Relaxed point defects in TaVB2 (Pmc21)

Each is one defect in a periodic cell, named by the atoms that it adds and removes. Nearby atoms may have rearranged, and its site needn't be the most stable one. Unless it was free, the lattice is the bulk crystal's, which may come from another functional.

Cu in place of one Ta atom (B48CuTa23V24), relaxed in r2SCAN:
96
Lattice="0 8.9991 -5.9068 0 8.9991 5.9068 9.2032 0 5.9068" pbc="T T T"
Ta 0 8.419 -4.9
B 1.534 8.275 -3.125
B 0 11.855 -2.783
B 3.069 7.349 -2.749
B 0 7.352 -2.748
Ta 0 5.082 -1.949
Ta 0 9.583 -1.937
Ta 3.067 9.583 -1.938
Ta 0 14.086 -1.934
V 1.524 7.309 -1.039
V 4.604 7.321 -1.042
V 1.529 11.821 -1.045
V 4.608 11.823 -1.038
B 1.515 5.208 -0.161
B 4.596 5.22 -0.175
B 1.534 9.726 -0.173
B 4.605 9.727 -0.176
B 7.68 9.741 -0.169
B 1.535 14.224 -0.179
B 0 1.642 0.19
B 0 6.119 0.225
B 3.062 6.142 0.201
B 6.133 6.148 0.202
B 0 10.644 0.206
B 3.068 10.646 0.205
B 6.142 10.659 0.208
B 0 15.146 0.201
B 3.07 15.147 0.202
Cu 0 3.899 1.035
Ta 3.048 3.917 1.015
Ta 0 8.416 1.013
Ta 3.067 8.414 1.013
Ta 6.141 8.426 1.017
Ta 0 12.918 1.006
Ta 3.066 12.919 1.014
Ta 6.155 12.916 1.015
V 1.523 1.684 1.924
V 4.595 1.679 1.914
V 1.527 6.181 1.897
V 4.6 6.177 1.908
V 7.671 6.18 1.91
V 1.537 10.68 1.915
V 4.608 10.678 1.914
V 7.68 10.683 1.924
V 1.532 15.179 1.91
V 4.603 15.176 1.908
B 1.525 3.768 2.768
B 4.597 3.777 2.776
B 7.668 3.777 2.773
B 1.534 8.267 2.777
B 4.599 8.275 2.778
B 7.67 8.275 2.781
B 1.535 12.776 2.773
B 4.606 12.777 2.776
B 7.678 12.767 2.768
B 4.605 17.274 2.778
B 3.067 2.856 3.157
B 6.136 2.854 3.159
B 0 7.347 3.157
B 3.063 7.349 3.153
B 6.134 7.349 3.158
B 0 11.857 3.153
B 3.067 11.853 3.159
B 6.137 11.855 3.157
B 6.14 16.348 3.153
Ta 6.14 0.588 3.974
Ta 3.063 5.076 3.968
Ta 6.14 5.082 3.974
Ta 0 9.574 3.966
Ta 3.063 9.587 3.974
Ta 6.137 9.583 3.969
Ta 3.064 14.081 3.974
Ta 6.14 14.076 3.968
V 7.685 2.829 4.845
V 1.519 11.828 4.845
V 1.534 7.318 4.866
V 4.599 7.321 4.865
V 7.679 7.309 4.868
V 4.595 11.823 4.868
V 7.674 11.821 4.862
V 7.67 16.318 4.866
B 4.607 5.22 5.732
B 7.688 5.208 5.746
B 1.523 9.741 5.738
B 4.598 9.727 5.731
B 7.67 9.726 5.734
B 7.668 14.224 5.728
B 6.141 6.142 6.108
B 6.135 10.646 6.112
B 3.061 10.659 6.115
Ta 3.062 8.426 6.924
Ta 6.136 8.414 6.92
Ta 6.137 12.919 6.92
V 7.676 6.181 7.804
V 7.666 10.68 7.822
B 7.669 8.267 8.684

Cu in place of one V atom (B48CuTa24V23), relaxed in r2SCAN:
96
Lattice="0 8.9991 -5.9068 0 8.9991 5.9068 9.2032 0 5.9068" pbc="T T T"
Ta 0.001 8.426 -4.888
B 1.536 8.291 -3.125
B 0.001 7.362 -2.745
B 3.072 7.362 -2.745
Ta 0 5.083 -1.943
Ta 0.007 9.587 -1.929
Ta 3.066 9.587 -1.929
Ta 0.018 14.07 -1.933
Cu 1.538 11.801 -1.113
V 1.536 7.314 -1.042
V 4.603 7.325 -1.038
V 4.583 11.826 -1.043
B 1.536 5.229 -0.182
B 4.605 5.227 -0.177
B 1.536 9.731 -0.183
B 4.605 9.726 -0.17
B 7.668 9.726 -0.175
B 1.536 14.306 -0.127
B 0.001 6.149 0.203
B 3.072 6.149 0.203
B 6.141 6.148 0.205
B 3.083 10.645 0.224
B 6.134 10.649 0.204
B 0 15.155 0.21
B 3.073 15.155 0.21
Ta 0.005 3.919 1.01
Ta 3.067 3.919 1.01
Ta 0.009 8.424 1.018
Ta 3.063 8.424 1.018
Ta 6.141 8.417 1.017
Ta 0.017 12.915 1.02
Ta 3.055 12.915 1.02
Ta 6.13 12.921 1.014
V 1.536 1.661 1.879
V 4.608 1.681 1.906
V 1.536 6.178 1.898
V 4.604 6.173 1.911
V 7.675 6.173 1.91
V 4.606 10.667 1.919
V 7.668 10.68 1.906
V 1.536 15.207 1.925
V 4.601 15.172 1.91
V 1.536 10.663 1.963
B 1.536 3.797 2.763
B 4.608 3.775 2.774
B 7.675 3.772 2.775
B 1.536 8.269 2.78
B 4.605 8.275 2.776
B 7.674 8.28 2.781
B 1.536 12.759 2.786
B 4.601 12.771 2.775
B 7.668 12.774 2.774
B 4.602 17.279 2.781
B 3.093 2.855 3.125
B 9.183 11.854 3.126
B 6.139 2.854 3.154
B 0.002 7.342 3.158
B 3.071 7.342 3.158
B 6.139 7.352 3.158
B 0.001 11.849 3.162
B 3.072 11.849 3.162
B 6.137 11.853 3.153
B 6.137 16.351 3.157
Ta 6.138 0.58 3.972
Ta 3.054 5.072 3.974
Ta 6.13 5.081 3.969
Ta 0.001 9.574 3.973
Ta 3.072 9.574 3.973
Ta 6.139 9.579 3.972
Ta 3.073 14.082 3.964
Ta 6.146 14.081 3.969
V 7.669 2.821 4.865
V 1.536 7.332 4.881
V 4.601 7.317 4.865
V 7.673 7.325 4.869
V 1.536 11.82 4.874
V 4.607 11.82 4.866
V 7.693 11.826 4.864
V 7.675 16.316 4.865
B 4.601 5.22 5.731
B 7.671 5.227 5.729
B 1.536 9.724 5.728
B 4.608 9.726 5.732
B 7.671 9.726 5.737
B 7.675 14.219 5.731
B 9.201 1.651 6.105
B 6.135 6.148 6.112
B 3.075 10.65 6.105
B 6.143 10.649 6.111
B 9.193 10.645 6.13
Ta 3.072 8.426 6.925
Ta 6.135 8.417 6.924
Ta 6.146 12.921 6.921
V 7.672 6.172 7.818
V 7.67 10.667 7.826
B 7.671 8.274 8.683

Cu in place of one B atom (B47CuTa24V24), relaxed in r2SCAN:
96
Lattice="0 8.9991 -5.9068 0 8.9991 5.9068 9.2032 0 5.9068" pbc="T T T"
Ta 0 8.369 -4.884
B 1.538 8.272 -3.131
B 0 11.845 -2.757
B 0 7.346 -2.744
B 3.069 7.346 -2.747
Ta 0 5.079 -1.941
Ta 0 9.577 -1.94
Ta 3.072 9.573 -1.931
Ta 0 14.075 -1.932
V 1.538 7.325 -1.045
V 4.6 7.319 -1.042
V 1.535 11.824 -1.035
V 4.595 11.818 -1.041
B 1.538 5.229 -0.179
B 4.599 5.225 -0.176
B 7.596 9.644 -0.206
B 1.532 9.724 -0.174
B 4.591 9.727 -0.173
B 1.537 14.216 -0.177
Cu 0 1.725 0.239
B 3.068 6.149 0.203
B 6.134 6.148 0.203
B 0 6.175 0.192
B 3.062 10.648 0.204
B 6.126 10.641 0.202
B 0 10.65 0.2
B 0 15.139 0.196
B 3.069 15.147 0.203
Ta 3.064 3.917 1.018
Ta 0 8.42 1.014
Ta 3.065 8.418 1.015
Ta 6.12 8.411 1.02
Ta 0 12.915 1.011
Ta 3.075 12.919 1.008
Ta 6.139 12.916 1.018
Ta 0 4.015 1.063
V 4.607 1.68 1.907
V 1.538 6.188 1.913
V 4.598 6.178 1.912
V 7.665 6.174 1.911
V 1.536 10.684 1.91
V 4.596 10.679 1.907
V 1.538 15.173 1.911
V 4.605 15.177 1.912
V 1.598 1.654 1.994
V 7.605 10.654 1.994
B 1.541 3.767 2.789
B 4.599 3.778 2.775
B 7.667 3.788 2.76
B 1.537 8.274 2.774
B 4.6 8.268 2.781
B 7.665 8.272 2.775
B 1.536 12.787 2.76
B 4.604 12.777 2.775
B 7.662 12.766 2.789
B 4.603 17.267 2.781
B 6.125 2.855 3.143
B 3.078 11.854 3.143
B 3.076 2.854 3.168
B 0 7.348 3.159
B 6.135 7.346 3.16
B 3.069 7.352 3.158
B 0 11.852 3.163
B 6.127 11.854 3.168
B 6.134 16.352 3.158
Ta 0 9.569 3.929
Ta 6.124 0.584 3.96
Ta 3.07 5.083 3.97
Ta 6.132 5.082 3.964
Ta 3.079 9.583 3.96
Ta 6.131 9.573 3.975
Ta 3.071 14.081 3.964
Ta 6.133 14.082 3.97
V 7.609 2.864 4.81
V 1.595 11.863 4.81
V 1.54 7.315 4.857
V 4.603 7.319 4.864
V 7.665 7.325 4.862
V 4.608 11.818 4.865
V 7.668 11.824 4.872
V 7.663 16.314 4.857
B 4.604 5.225 5.731
B 7.665 5.229 5.728
B 1.607 9.644 5.701
B 4.613 9.727 5.734
B 7.671 9.724 5.733
B 7.666 14.216 5.73
B 6.135 6.149 6.11
B 3.077 10.641 6.109
B 6.141 10.648 6.111
Ta 3.083 8.411 6.927
Ta 6.138 8.418 6.922
Ta 6.128 12.919 6.915
V 7.665 6.188 7.82
V 7.668 10.684 7.816
B 7.666 8.274 8.681
